Relaxed crystal structures

Ag2CoI4 (I-42m), relaxed in r2SCAN+U+rVV10:
{"group": "I-42m", "cell": {"a": 6.393, "c": 12.022}, "sites": [["Ag", "4d", 0, 0.5, 0.25], ["Co", "2a", 0, 0, 0], ["I", "8i", 0.2494, 0.2494, 0.1105]]}

CoI2 (P-3m1), relaxed in r2SCAN+U+rVV10:
{"group": "P-3m1", "cell": {"a": 4.039, "c": 6.642}, "sites": [["Co", "1a", 0, 0, 0], ["I", "2d", "1/3", "2/3", 0.2357]]}

CoI2 (I-42d), relaxed in r2SCAN+U+rVV10:
{"group": "I-42d", "cell": {"a": 6.129, "c": 11.505}, "sites": [["Co", "4a", 0, 0, 0], ["I", "8d", 0.2522, 0.25, 0.125]]}

CoI2 (Pnnm), relaxed in r2SCAN+U+rVV10:
{"group": "Pnnm", "cell": {"a": 6.423, "b": 6.963, "c": 4.085}, "sites": [["Co", "2a", 0, 0, 0], ["I", "4g", 0.2708, 0.3396, 0]]}

CoICl (I212121), relaxed in r2SCAN+U+rVV10:
{"group": "I2_12_12_1", "cell": {"a": 5.89, "b": 6.13, "c": 10.39}, "sites": [["Co", "4c", 0, 0.25, 0.1138], ["I", "4a", 0.2622, 0, 0.25], ["Cl", "4b", 0.25, 0.4612, 0]]}

CoCrI4 (P21212), relaxed in r2SCAN+U+rVV10:
{"group": "P2_12_12", "cell": {"a": 6.642, "b": 7.284, "c": 7.994}, "sites": [["Cr", "2a", 0, 0, 0.1263], ["Co", "2a", 0, 0, 0.6269], ["I", "4c", 0.2724, 0.3516, 0.1257], ["I", "4c", 0.2689, 0.3487, 0.6224]]}

Co2CrI6 (Pnnm), relaxed in r2SCAN+U+rVV10:
{"group": "Pnnm", "cell": {"a": 6.626, "b": 7.263, "c": 11.933}, "sites": [["Cr", "2a", 0, 0, 0], ["Co", "4e", 0, 0, 0.3354], ["I", "4g", 0.2711, 0.353, 0], ["I", "8h", 0.2677, 0.35, 0.3317]]}

CoICl (I212121), relaxed in r2SCAN+U:
{"group": "I2_12_12_1", "cell": {"a": 5.981, "b": 6.43, "c": 10.508}, "sites": [["Co", "4c", 0, 0.25, 0.1161], ["I", "4a", 0.2502, 0, 0.25], ["Cl", "4b", 0.25, 0.4428, 0]]}

CoICl (Cc), relaxed in r2SCAN+U:
{"group": "Cc", "cell": {"a": 8.568, "b": 8.992, "c": 7.067, "beta": 131.46}, "sites": [["Co", "4a", 0.022, 0.8654, 0], ["I", "4a", 0.8968, 0.8848, 0.2507], ["Cl", "4a", 0.3757, 0.8434, 0.2513]]}

CoICl (Cc), relaxed in r2SCAN+U+rVV10:
{"group": "Cc", "cell": {"a": 8.056, "b": 8.244, "c": 7.016, "beta": 127.87}, "sites": [["Co", "4a", 0.022, 0.862, 0], ["I", "4a", 0.8797, 0.8728, 0.2475], ["Cl", "4a", 0.3819, 0.8596, 0.2496]]}

CoIBr (Cc), relaxed in r2SCAN+U+rVV10:
{"group": "Cc", "cell": {"a": 8.302, "b": 8.351, "c": 7.071, "beta": 127.45}, "sites": [["Co", "4a", 0.0135, 0.867, 0], ["I", "4a", 0.8778, 0.8715, 0.2488], ["Br", "4a", 0.3813, 0.8702, 0.2499]]}
